Relaxed structures from a DFT study of S substituting for Ni at the coincidence interface of Pnma NiSi(010) with two sheets of graphene

They can include metastable forms and reference structures, such as a clean host or a free molecule. Learned potentials proposed many of the starting structures, and made any amorphous part.

A slab (C84Ni64SSi65), relaxed in r2SCAN+rVV10 with the first 58 atoms held:
214
Lattice="5.0979 5.5565 0 -10.1958 11.1131 0 0 0 31.92" pbc="T T F"
C -0.594 2.065 9.863
C 0.781 2.507 9.867
C -1.647 3.036 9.866
C 1.106 3.917 9.866
C -1.322 4.446 9.875
C 2.48 4.359 9.868
C 0.053 4.889 9.871
C -3.749 4.976 9.891
C -2.375 5.417 9.891
C 2.805 5.77 9.868
C -4.802 5.947 9.9
C 4.179 6.213 9.862
C 0.378 6.3 9.873
C 1.752 6.742 9.866
C -2.049 6.828 9.9
C -0.675 7.27 9.892
C -4.477 7.357 9.908
C -3.103 7.799 9.903
C -6.905 7.886 9.902
C 2.077 8.152 9.867
C -5.531 8.328 9.909
C -0.35 8.68 9.893
C -7.959 8.858 9.888
C 1.024 9.122 9.882
C -2.778 9.209 9.908
C -5.206 9.739 9.904
C -1.403 9.651 9.904
C -3.831 10.181 9.909
C -7.634 10.268 9.876
C -6.26 10.71 9.884
C -1.078 11.061 9.904
C -8.687 11.239 9.863
C -3.506 11.59 9.909
C -2.132 12.033 9.91
C -5.935 12.12 9.878
C -8.362 12.648 9.864
C -4.56 12.562 9.895
C -6.988 13.09 9.866
C -4.235 13.972 9.882
C -6.663 14.5 9.867
C -5.289 14.943 9.87
C -4.963 16.354 9.863
Si -2.741 3.088 13.341
Si 2.358 3.109 13.333
Si -0.199 5.089 13.341
Si -2.754 8.647 13.346
Si -7.851 8.66 13.332
Si -5.306 10.656 13.338
Si -0.206 10.655 13.345
Si -5.287 16.213 13.329
Ni 0.627 1.664 13.402
Ni -1.927 6.532 13.411
Ni 3.173 6.527 13.409
Ni -4.482 7.213 13.417
Ni 0.625 7.204 13.419
Ni -7.029 12.102 13.413
Ni -1.935 12.096 13.412
Ni -4.481 12.772 13.406
C 0.342 1.104 6.504
C -0.712 2.077 6.504
C 2.041 2.956 6.504
C -0.387 3.486 6.505
C 0.988 3.929 6.505
C -2.814 4.015 6.512
C -1.44 4.459 6.51
C 3.74 4.809 6.504
C -3.868 4.988 6.517
C 1.313 5.338 6.505
C 2.687 5.782 6.504
C -1.115 5.867 6.512
C 0.259 6.311 6.51
C -3.542 6.396 6.519
C -2.168 6.84 6.518
C -5.97 6.925 6.522
C 3.012 7.19 6.505
C -4.596 7.369 6.522
C 0.585 7.719 6.512
C -7.024 7.898 6.519
C -1.843 8.248 6.52
C 1.958 8.163 6.509
C -0.469 8.692 6.517
C -4.271 8.777 6.522
C -2.897 9.221 6.522
C -6.698 9.307 6.517
C -5.324 9.751 6.52
C -0.144 10.101 6.519
C -7.752 10.28 6.512
C -2.571 10.63 6.522
C -1.197 11.074 6.522
C -4.999 11.159 6.517
C -3.625 11.603 6.52
C -7.426 11.688 6.509
C -6.053 12.132 6.512
C -8.48 12.661 6.505
C -3.299 13.011 6.517
C -5.727 13.54 6.509
C -4.353 13.984 6.512
C -6.781 14.513 6.505
C -4.028 15.392 6.509
C -5.081 16.366 6.505
Si -0.933 2.232 14.948
Si -3.485 5.946 14.946
Si -6.041 7.804 14.944
Si -0.936 7.798 14.945
Si -3.491 11.515 14.949
Ni 0.727 3.765 14.956
Ni -1.823 4.419 14.959
Ni 3.28 4.429 14.958
Si 1.616 5.946 14.953
Ni -4.377 9.329 14.954
Ni 0.728 9.32 14.956
Ni -6.928 9.989 14.953
Ni -1.829 9.982 14.955
Si -8.588 11.522 14.952
Si -6.034 13.359 14.951
Ni -4.374 14.889 14.959
Ni 0.64 1.667 16.647
Si -2.772 3.163 16.613
Si 2.32 3.178 16.614
Si -0.222 5.014 16.618
Ni -1.901 6.528 16.635
Ni -4.457 7.214 16.635
Ni 0.645 7.209 16.64
Si -7.873 8.73 16.609
Si -2.77 8.716 16.604
Si -5.329 10.592 16.602
Si -0.226 10.58 16.605
Ni -7.006 12.098 16.645
Ni -1.904 12.093 16.633
Ni -4.457 12.78 16.65
Si -5.325 16.146 16.614
Ni 3.192 6.533 16.651
Si -0.954 2.25 18.303
Ni 0.73 3.757 18.308
Ni -1.821 4.428 18.292
Ni 3.276 4.441 18.3
Si -3.504 5.933 18.278
Si 1.587 5.942 18.302
Si -6.055 7.818 18.281
Si -0.957 7.801 18.288
Ni -4.365 9.318 18.263
Ni 0.729 9.308 18.284
Ni -6.92 10.002 18.279
Ni -1.816 9.99 18.281
Si -8.611 11.507 18.299
Si -3.495 11.496 18.283
Si -6.065 13.382 18.288
Ni -4.372 14.884 18.285
Ni -1.92 6.53 19.94
Ni -4.452 7.218 19.927
Si -7.876 8.741 19.942
Si -2.786 8.721 19.936
Si -5.311 10.579 19.939
Si -0.223 10.588 19.94
Ni -7.003 12.103 19.939
Ni -1.901 12.109 19.945
Ni -4.458 12.783 19.915
Ni 0.634 1.656 19.972
Si -2.777 3.159 19.959
Si 2.327 3.17 19.977
Si -0.237 5.022 19.964
Ni 3.188 6.533 19.96
Ni 0.626 7.208 19.959
Si -5.329 16.134 19.975
Ni 0.715 3.743 21.619
Ni -1.835 4.435 21.616
Si 1.602 5.943 21.624
Si -3.502 5.965 21.645
Si -1.014 7.811 21.634
Si -6.015 7.867 21.568
Ni 0.719 9.304 21.586
Ni -6.905 10.04 21.576
Ni -1.85 9.99 21.569
Si -8.612 11.508 21.638
Si -3.529 11.518 21.586
Si -6.037 13.345 21.628
Ni -4.366 14.872 21.625
Si -0.981 2.224 21.669
Ni 3.267 4.428 21.657
Ni -4.347 9.342 21.671
Ni -1.939 12.147 23.053
Ni 0.611 7.242 23.206
Si -0.321 10.598 23.158
Ni -4.425 12.792 23.236
Ni 0.609 1.596 23.319
Si 2.29 3.123 23.305
Si -2.815 3.197 23.319
Si -0.247 5.052 23.264
Ni -4.465 7.259 23.311
Si -7.797 8.791 23.279
Si -5.315 10.594 23.298
Ni -7.007 12.098 23.285
Ni 3.145 6.549 23.361
Ni -1.933 6.579 23.358
Si -2.769 8.756 23.358
Si -5.354 16.072 23.352
Ni 0.719 3.737 24.781
Ni 3.225 4.443 24.835
Ni -1.79 4.499 24.838
Ni 0.604 9.371 24.766
Si -1.017 2.347 24.926
Ni -6.889 10.079 24.941
Si -8.709 11.37 24.932
Ni -4.263 14.709 24.899
Si -3.53 5.877 24.959
Si 1.435 5.882 25.004
Si -6.164 13.471 24.971
Si -5.564 8.26 25.102
Si -0.592 7.25 25.217
Ni -0.694 11.593 25.209
Si -2.852 12.578 25.162
Si -1.635 9.514 25.297
Ni -4.899 11.629 25.306
S -5.228 9.841 26.551

A slab (C84Ni65Si65), relaxed in r2SCAN+rVV10 with the first 58 atoms held:
214
Lattice="5.0979 5.5565 0 -10.1958 11.1131 0 0 0 31.92" pbc="T T F"
C -0.594 2.065 9.863
C 0.781 2.507 9.867
C -1.647 3.036 9.866
C 1.106 3.917 9.866
C -1.322 4.446 9.875
C 2.48 4.359 9.868
C 0.053 4.889 9.871
C -3.749 4.976 9.891
C -2.375 5.417 9.891
C 2.805 5.77 9.868
C -4.802 5.947 9.9
C 4.179 6.213 9.862
C 0.378 6.3 9.873
C 1.752 6.742 9.866
C -2.049 6.828 9.9
C -0.675 7.27 9.892
C -4.477 7.357 9.908
C -3.103 7.799 9.903
C -6.905 7.886 9.902
C 2.077 8.152 9.867
C -5.531 8.328 9.909
C -0.35 8.68 9.893
C -7.959 8.858 9.888
C 1.024 9.122 9.882
C -2.778 9.209 9.908
C -5.206 9.739 9.904
C -1.403 9.651 9.904
C -3.831 10.181 9.909
C -7.634 10.268 9.876
C -6.26 10.71 9.884
C -1.078 11.061 9.904
C -8.687 11.239 9.863
C -3.506 11.59 9.909
C -2.132 12.033 9.91
C -5.935 12.12 9.878
C -8.362 12.648 9.864
C -4.56 12.562 9.895
C -6.988 13.09 9.866
C -4.235 13.972 9.882
C -6.663 14.5 9.867
C -5.289 14.943 9.87
C -4.963 16.354 9.863
Si -2.741 3.088 13.341
Si 2.358 3.109 13.333
Si -0.199 5.089 13.341
Si -2.754 8.647 13.346
Si -7.851 8.66 13.332
Si -5.306 10.656 13.338
Si -0.206 10.655 13.345
Si -5.287 16.213 13.329
Ni 0.627 1.664 13.402
Ni -1.927 6.532 13.411
Ni 3.173 6.527 13.409
Ni -4.482 7.213 13.417
Ni 0.625 7.204 13.419
Ni -7.029 12.102 13.413
Ni -1.935 12.096 13.412
Ni -4.481 12.772 13.406
C 0.529 1.03 6.507
C -0.525 2.003 6.507
C 2.228 2.882 6.507
C -0.2 3.411 6.507
C -2.627 3.94 6.513
C 1.175 3.855 6.507
C -1.253 4.384 6.511
C 3.927 4.734 6.507
C -3.681 4.913 6.519
C 1.5 5.263 6.508
C 2.874 5.707 6.507
C -0.928 5.792 6.514
C 0.446 6.236 6.511
C -3.355 6.322 6.522
C -1.981 6.765 6.52
C -5.783 6.851 6.526
C 3.199 7.115 6.507
C -4.409 7.295 6.525
C 0.772 7.644 6.513
C -6.836 7.824 6.524
C 2.146 8.088 6.511
C -1.656 8.174 6.522
C -0.282 8.617 6.519
C -4.084 8.703 6.526
C -2.71 9.147 6.526
C -6.511 9.232 6.522
C -5.137 9.676 6.524
C -8.939 9.761 6.513
C 0.043 10.026 6.522
C -7.565 10.205 6.516
C -2.384 10.555 6.526
C -1.01 10.999 6.525
C -4.812 11.084 6.522
C -3.438 11.528 6.524
C -7.239 11.613 6.513
C -5.865 12.057 6.517
C -8.293 12.586 6.509
C -3.113 12.936 6.522
C -5.54 13.466 6.513
C -4.166 13.909 6.517
C -6.594 14.439 6.509
C -4.894 16.291 6.509
Si -0.929 2.232 14.947
Si -3.486 5.944 14.945
Si -6.044 7.806 14.945
Si -0.935 7.795 14.945
Si -3.491 11.514 14.947
Si -6.035 13.361 14.949
Ni 0.73 3.763 14.956
Ni -1.822 4.418 14.962
Ni 3.283 4.428 14.961
Si 1.618 5.945 14.952
Ni -4.38 9.329 14.954
Ni 0.728 9.318 14.954
Ni -6.929 9.99 14.956
Ni -1.83 9.982 14.956
Si -8.587 11.522 14.953
Ni -4.372 14.89 14.956
Ni 0.646 1.665 16.65
Si -2.769 3.154 16.61
Si 2.327 3.178 16.619
Si -0.218 5.013 16.616
Ni -1.902 6.523 16.632
Ni 3.2 6.529 16.647
Ni -4.461 7.213 16.634
Ni 0.646 7.205 16.64
Si -7.878 8.736 16.613
Si -2.778 8.713 16.599
Si -5.331 10.593 16.605
Si -0.23 10.579 16.602
Ni -7.004 12.102 16.648
Ni -1.907 12.095 16.635
Ni -4.458 12.783 16.641
Si -5.314 16.142 16.62
Si -0.947 2.244 18.305
Ni 0.736 3.753 18.306
Ni -1.82 4.422 18.282
Ni 3.288 4.441 18.303
Si -3.511 5.92 18.27
Si 1.599 5.936 18.296
Si -6.062 7.825 18.277
Si -0.961 7.799 18.279
Ni -4.372 9.322 18.271
Ni 0.727 9.301 18.276
Ni -6.92 10.007 18.29
Ni -1.827 9.986 18.267
Si -8.601 11.518 18.311
Si -3.508 11.502 18.279
Si -6.053 13.378 18.298
Ni -4.364 14.889 18.302
Si -2.776 3.154 19.948
Ni -1.926 6.513 19.924
Ni -4.468 7.202 19.918
Ni 0.632 7.204 19.939
Si -2.788 8.697 19.914
Si -5.314 10.602 19.941
Si -0.239 10.572 19.93
Ni -1.912 12.1 19.918
Ni -4.453 12.789 19.937
Ni 0.648 1.664 19.985
Si 2.341 3.181 19.981
Si -0.235 5.018 19.956
Ni 3.196 6.534 19.968
Si -7.867 8.743 19.964
Ni -6.996 12.114 19.968
Si -5.316 16.147 19.983
Ni -1.86 9.969 21.55
Ni 0.727 3.749 21.606
Ni -1.851 4.423 21.609
Si -3.546 5.928 21.613
Si 1.604 5.965 21.628
Si -6.027 7.83 21.576
Si -0.995 7.773 21.601
Ni -4.361 9.325 21.596
Ni 0.707 9.281 21.585
Ni -6.893 10.025 21.615
Si -3.497 11.535 21.622
Ni -4.359 14.897 21.635
Si -0.975 2.245 21.668
Ni 3.274 4.455 21.661
Si -8.576 11.529 21.67
Si -6.012 13.363 21.659
Si -0.228 5.042 23.235
Ni -1.977 6.501 23.245
Ni 0.599 7.229 23.229
Si -2.783 8.664 23.239
Si -0.38 10.499 23.185
Ni -1.9 12.156 23.173
Ni 0.644 1.646 23.338
Si 2.316 3.156 23.311
Ni -4.482 7.147 23.328
Si -7.825 8.735 23.289
Si -5.261 10.591 23.282
Ni -6.954 12.117 23.334
Ni -4.405 12.798 23.284
Si -5.341 16.172 23.327
Si -2.846 3.257 23.379
Ni 3.155 6.616 23.37
Ni 0.755 3.782 24.804
Ni 3.237 4.519 24.805
Ni 0.421 9.199 24.794
Ni -4.294 14.886 24.817
Si -0.995 2.429 24.91
Ni -1.723 4.618 24.896
Si -3.636 5.707 24.937
Ni -4.191 9.374 24.877
Ni -6.847 9.976 24.856
Si -8.571 11.42 24.936
Si 1.468 5.923 24.994
Si -6.006 7.934 25.011
Si -6.116 13.6 24.981
Si -3.066 11.461 25.091
Si -0.737 6.989 25.202
Ni -0.802 11.298 25.296
Ni -5.209 11.663 25.323
Si -1.839 9.229 25.439

A slab (C84Ni65Si65), relaxed in r2SCAN+rVV10 with the first 58 atoms held:
214
Lattice="5.0979 5.5565 0 -10.1958 11.1131 0 0 0 31.92" pbc="T T F"
C -0.594 2.065 9.863
C 0.781 2.507 9.867
C -1.647 3.036 9.866
C 1.106 3.917 9.866
C -1.322 4.446 9.875
C 2.48 4.359 9.868
C 0.053 4.889 9.871
C -3.749 4.976 9.891
C -2.375 5.417 9.891
C 2.805 5.77 9.868
C -4.802 5.947 9.9
C 4.179 6.213 9.862
C 0.378 6.3 9.873
C 1.752 6.742 9.866
C -2.049 6.828 9.9
C -0.675 7.27 9.892
C -4.477 7.357 9.908
C -3.103 7.799 9.903
C -6.905 7.886 9.902
C 2.077 8.152 9.867
C -5.531 8.328 9.909
C -0.35 8.68 9.893
C -7.959 8.858 9.888
C 1.024 9.122 9.882
C -2.778 9.209 9.908
C -5.206 9.739 9.904
C -1.403 9.651 9.904
C -3.831 10.181 9.909
C -7.634 10.268 9.876
C -6.26 10.71 9.884
C -1.078 11.061 9.904
C -8.687 11.239 9.863
C -3.506 11.59 9.909
C -2.132 12.033 9.91
C -5.935 12.12 9.878
C -8.362 12.648 9.864
C -4.56 12.562 9.895
C -6.988 13.09 9.866
C -4.235 13.972 9.882
C -6.663 14.5 9.867
C -5.289 14.943 9.87
C -4.963 16.354 9.863
Si -2.741 3.088 13.341
Si 2.358 3.109 13.333
Si -0.199 5.089 13.341
Si -2.754 8.647 13.346
Si -7.851 8.66 13.332
Si -5.306 10.656 13.338
Si -0.206 10.655 13.345
Si -5.287 16.213 13.329
Ni 0.627 1.664 13.402
Ni -1.927 6.532 13.411
Ni 3.173 6.527 13.409
Ni -4.482 7.213 13.417
Ni 0.625 7.204 13.419
Ni -7.029 12.102 13.413
Ni -1.935 12.096 13.412
Ni -4.481 12.772 13.406
C 0.398 1.125 6.506
C -0.656 2.098 6.506
C 2.097 2.977 6.506
C -0.331 3.506 6.507
C -2.758 4.035 6.514
C 1.043 3.95 6.506
C -1.384 4.479 6.512
C 3.796 4.829 6.506
C -3.812 5.008 6.519
C 1.369 5.359 6.507
C 2.743 5.802 6.506
C -1.059 5.888 6.514
C 0.315 6.332 6.512
C -3.487 6.417 6.521
C -5.914 6.946 6.524
C -2.113 6.861 6.52
C 3.068 7.211 6.507
C -4.54 7.39 6.524
C 0.64 7.74 6.514
C -6.968 7.919 6.522
C 2.014 8.184 6.511
C -1.787 8.269 6.522
C -0.413 8.713 6.519
C -4.215 8.798 6.524
C -2.841 9.242 6.524
C -6.642 9.328 6.519
C -5.269 9.771 6.522
C -0.088 10.121 6.521
C -7.696 10.3 6.514
C -2.515 10.65 6.524
C -1.142 11.094 6.524
C -4.943 11.18 6.52
C -3.569 11.623 6.522
C -7.371 11.709 6.511
C -5.997 12.153 6.514
C -8.424 12.682 6.507
C -3.244 13.032 6.52
C -5.671 13.561 6.511
C -4.298 14.005 6.514
C -6.725 14.534 6.507
C -3.972 15.413 6.511
C -5.026 16.386 6.507
Si -0.929 2.232 14.946
Si -3.486 5.944 14.944
Si -6.044 7.805 14.945
Si -0.937 7.796 14.945
Si -3.49 11.515 14.948
Si -6.034 13.361 14.948
Ni 0.73 3.763 14.955
Ni -1.823 4.418 14.962
Ni 3.283 4.428 14.961
Si 1.617 5.944 14.95
Ni -4.38 9.329 14.953
Ni 0.727 9.318 14.953
Ni -6.927 9.989 14.955
Ni -1.831 9.982 14.956
Si -8.587 11.521 14.952
Ni -4.371 14.889 14.956
Ni 0.647 1.665 16.648
Si -2.772 3.153 16.608
Si 2.327 3.176 16.617
Si -0.219 5.012 16.616
Ni -1.904 6.523 16.631
Ni 3.2 6.528 16.643
Ni -4.462 7.213 16.634
Ni 0.644 7.205 16.637
Si -7.876 8.738 16.614
Si -2.779 8.714 16.6
Si -5.328 10.593 16.605
Si -0.231 10.579 16.602
Ni -7.001 12.101 16.646
Ni -1.907 12.096 16.639
Ni -4.456 12.784 16.641
Si -5.312 16.142 16.62
Si -0.948 2.244 18.3
Ni 0.736 3.752 18.304
Ni -1.823 4.421 18.278
Ni 3.288 4.44 18.297
Si -3.514 5.921 18.27
Si 1.597 5.933 18.291
Si -6.06 7.826 18.279
Si -0.963 7.796 18.279
Ni -4.37 9.323 18.275
Ni 0.724 9.301 18.276
Ni -6.916 10.008 18.292
Ni -1.828 9.984 18.272
Si -8.596 11.519 18.31
Si -3.506 11.503 18.282
Si -6.05 13.378 18.297
Ni -4.361 14.889 18.303
Si -2.78 3.152 19.943
Ni -1.93 6.51 19.922
Ni -4.471 7.199 19.923
Ni 0.632 7.199 19.937
Si -2.793 8.693 19.918
Si -5.311 10.601 19.949
Si -0.24 10.57 19.932
Ni -1.908 12.103 19.922
Ni -4.446 12.79 19.94
Ni 0.648 1.667 19.978
Si 2.345 3.177 19.976
Si -0.238 5.015 19.952
Ni 3.193 6.531 19.958
Si -7.86 8.749 19.969
Ni -6.99 12.115 19.969
Si -5.315 16.15 19.976
Ni -1.864 9.965 21.549
Ni 0.727 3.747 21.596
Ni -1.856 4.416 21.607
Si -3.549 5.921 21.617
Si 1.606 5.955 21.623
Si -6.028 7.837 21.585
Si -0.988 7.76 21.599
Ni -4.365 9.33 21.612
Ni 0.704 9.273 21.582
Ni -6.883 10.029 21.623
Si -3.498 11.535 21.619
Ni -4.351 14.9 21.627
Si -0.988 2.245 21.655
Ni 3.281 4.449 21.653
Si -8.572 11.526 21.652
Si -5.998 13.36 21.659
Si -0.222 5.025 23.235
Ni -1.967 6.484 23.242
Ni 0.607 7.217 23.229
Si -2.775 8.631 23.216
Si -0.389 10.502 23.178
Ni -1.915 12.172 23.175
Ni 0.636 1.67 23.281
Si 2.335 3.143 23.303
Ni -4.487 7.123 23.34
Si -7.843 8.761 23.302
Ni -6.924 12.107 23.332
Ni -4.401 12.768 23.318
Si -5.344 16.187 23.314
Si -2.855 3.259 23.391
Ni 3.151 6.604 23.367
Si -5.213 10.6 23.36
Ni 0.767 3.757 24.795
Ni 3.271 4.444 24.818
Ni 0.374 9.178 24.796
Ni -6.836 10.023 24.829
Ni -4.309 14.928 24.826
Si -0.992 2.417 24.9
Ni -1.716 4.617 24.902
Si -3.657 5.668 24.935
Ni -4.147 9.294 24.857
Si -8.585 11.46 24.873
Si 1.504 5.884 24.98
Si -6.037 7.951 24.995
Si -3.219 11.409 25.006
Si -6.067 13.448 24.993
Si -0.71 6.963 25.2
Ni -0.846 11.295 25.264
Si -1.868 9.229 25.457
Ni -4.25 12.976 26.131
